Relaxed surfaces of Na3PSe4 (I-43m)

Miller indices refer to the conventional cell with roughly a = 7.3 Å. A slab's termination, or an adsorbate's site, needn't be the most stable one. Unless it was free, the lattice is the bulk crystal's, which may come from another functional.

A (100) slab (9 Na, 3 P and 12 Se atoms), relaxed in r2SCAN:
24
Lattice="7.3067 0 0 0 7.3067 0 0 0 24.6951" pbc="T T F"
Se 6.014 1.293 7.335
Se 1.293 6.014 7.335
P 0 0 8.571
Na 3.653 0 8.627
Na 0 3.653 8.627
Na 3.653 3.653 8.862
Se 1.295 1.295 9.88
Se 6.012 6.012 9.88
Se 4.947 2.359 11.079
Se 2.359 4.947 11.079
Na 0 0 12.348
Na 3.653 0 12.348
Na 0 3.653 12.348
P 3.653 3.653 12.348
Se 2.359 2.359 13.616
Se 4.947 4.947 13.616
Se 6.012 1.295 14.815
Se 1.295 6.012 14.815
Na 3.653 3.653 15.833
P 0 0 16.124
Na 3.653 0 16.068
Na 0 3.653 16.068
Se 1.293 1.293 17.36
Se 6.014 6.014 17.36

A (110) slab (18 Na, 6 P and 24 Se atoms), relaxed in r2SCAN:
48
Lattice="7.3067 0 0 0 10.3333 0 0 0 30.3199" pbc="T T F"
Na 3.655 2.807 7.97
Na 3.655 7.526 7.97
Se 2.71 0 8.094
Se 5.582 5.167 8.089
Na 0.086 0 9.571
Se 1.148 3.371 9.573
Se 1.148 6.963 9.573
P 7.152 5.167 9.688
P 3.714 0 10.079
Se 4.998 1.795 10.232
Se 4.998 8.538 10.232
Na 3.483 5.167 10.444
Se 2.202 0 11.719
Se 6.159 5.167 11.686
Na 0.076 2.498 12.327
Na 0.076 7.835 12.327
Na 3.649 2.431 12.762
Na 3.649 7.902 12.762
Se 6.055 0 13.349
Se 2.41 5.167 13.352
P 0.02 0 15.16
Na 3.667 0 15.16
Se 1.302 1.827 15.16
Se 5.024 3.367 15.16
Na 0.07 5.167 15.16
P 3.733 5.167 15.16
Se 5.024 6.966 15.16
Se 1.302 8.506 15.16
Se 6.055 0 16.971
Se 2.41 5.167 16.967
Na 3.649 2.431 17.558
Na 3.649 7.902 17.558
Na 0.076 2.498 17.993
Na 0.076 7.835 17.993
Se 2.202 0 18.6
Se 6.159 5.167 18.633
Na 3.483 5.167 19.876
Se 4.998 1.795 20.088
Se 4.998 8.538 20.088
P 3.714 0 20.241
P 7.152 5.167 20.632
Na 0.086 0 20.749
Se 1.148 3.371 20.747
Se 1.148 6.963 20.747
Se 2.71 0 22.226
Se 5.582 5.167 22.231
Na 3.655 2.807 22.35
Na 3.655 7.526 22.35

A (411) slab (18 Na, 6 P and 24 Se atoms), relaxed in r2SCAN with the first 19 atoms held:
48
Lattice="10.3333 0 0 -5.1666 10.9601 0 0 0 25.2472" pbc="T T F"
Se 1.816 1.646 10.854
Se 8.517 1.646 10.854
Se 0 5.166 10.948
Na -2.583 9.742 11.204
Na 2.583 9.742 11.204
P 0 1.218 12.065
Na 5.167 1.218 12.065
Se 0 8.591 12.159
Se 3.35 6.517 12.577
Se 6.983 6.517 12.577
Se 5.167 10.038 12.671
Na 2.583 3.653 12.926
Na 7.75 3.653 12.926
Na 0 6.089 13.787
P 5.167 6.089 13.787
Se 0 2.502 13.881
Se 3.35 0.428 14.299
Se 6.983 0.428 14.299
Se 5.167 3.949 14.393
Se 3.337 2.537 7.388
Se 6.997 2.537 7.388
Na -2.401 10.448 7.856
Na 2.401 10.448 7.856
Se 5.167 9.731 8.435
Na 0 1.575 8.58
P 5.167 2.274 8.59
Se -1.859 7.672 9.162
Se 1.859 7.672 9.162
Na 2.501 4.673 9.341
Na 7.833 4.673 9.341
Se 5.167 0.196 9.402
Na 5.167 7.462 10.203
Se 5.167 3.749 10.295
P 0 7.298 10.314
Na -2.444 8.477 14.598
Na 2.444 8.477 14.598
Na 0 0.016 15.319
P 5.167 0.027 15.568
Se 5.167 7.373 15.639
Se -1.834 5.189 16.218
Se 1.834 5.189 16.218
Se 0 8.895 16.216
Na 2.645 2.353 16.282
Na 7.689 2.353 16.282
P 0 4.394 17.042
Na 5.167 4.849 17.05
Se 5.167 1.379 17.343
Se 0 2.356 17.763

A (111) slab (15 Na, 5 P and 20 Se atoms), relaxed in r2SCAN with the first 16 atoms held:
40
Lattice="10.3333 0 0 5.1666 8.9489 0 0 0 26.2228" pbc="T T F"
Se 10.333 2.097 11.629
Se 6.983 7.9 11.629
Se 13.684 7.9 11.629
P 0 0 12.37
Na 5.167 0 12.37
Na 2.583 4.474 12.37
Na 7.75 4.474 12.37
Se 10.333 5.966 12.485
Se 3.35 1.934 13.738
Se 6.983 1.934 13.738
Se 5.167 5.08 13.738
P 5.167 2.983 14.479
Na 10.333 2.983 14.479
Na 7.75 7.457 14.479
Na 12.917 7.457 14.479
Se 0 0 14.594
Se 7.034 2.018 7.548
Se 5.076 5.092 7.543
Se 3.396 1.86 7.591
Na 7.611 6.485 8.004
Na 12.112 8.074 8
Na 11.242 3.332 8.073
P 5.176 2.997 8.274
Se 8.896 4.475 9.448
Se 12.334 5.504 9.442
Se 9.724 7.973 9.439
P 10.317 5.986 10.26
Na 7.764 1.682 10.386
Na 4.994 5.893 10.378
Na 2.78 1.416 10.466
Se 5.191 3.009 10.516
Se 12.176 4.909 15.515
Se 8.588 4.85 15.886
Se 10.359 7.971 16.13
Na 7.747 1.947 16.503
Na 5.841 5.616 16.486
Se 5.137 2.91 16.725
P 10.485 5.839 16.653
Na 2.507 3.616 17.849
Se 10.765 5.381 18.76
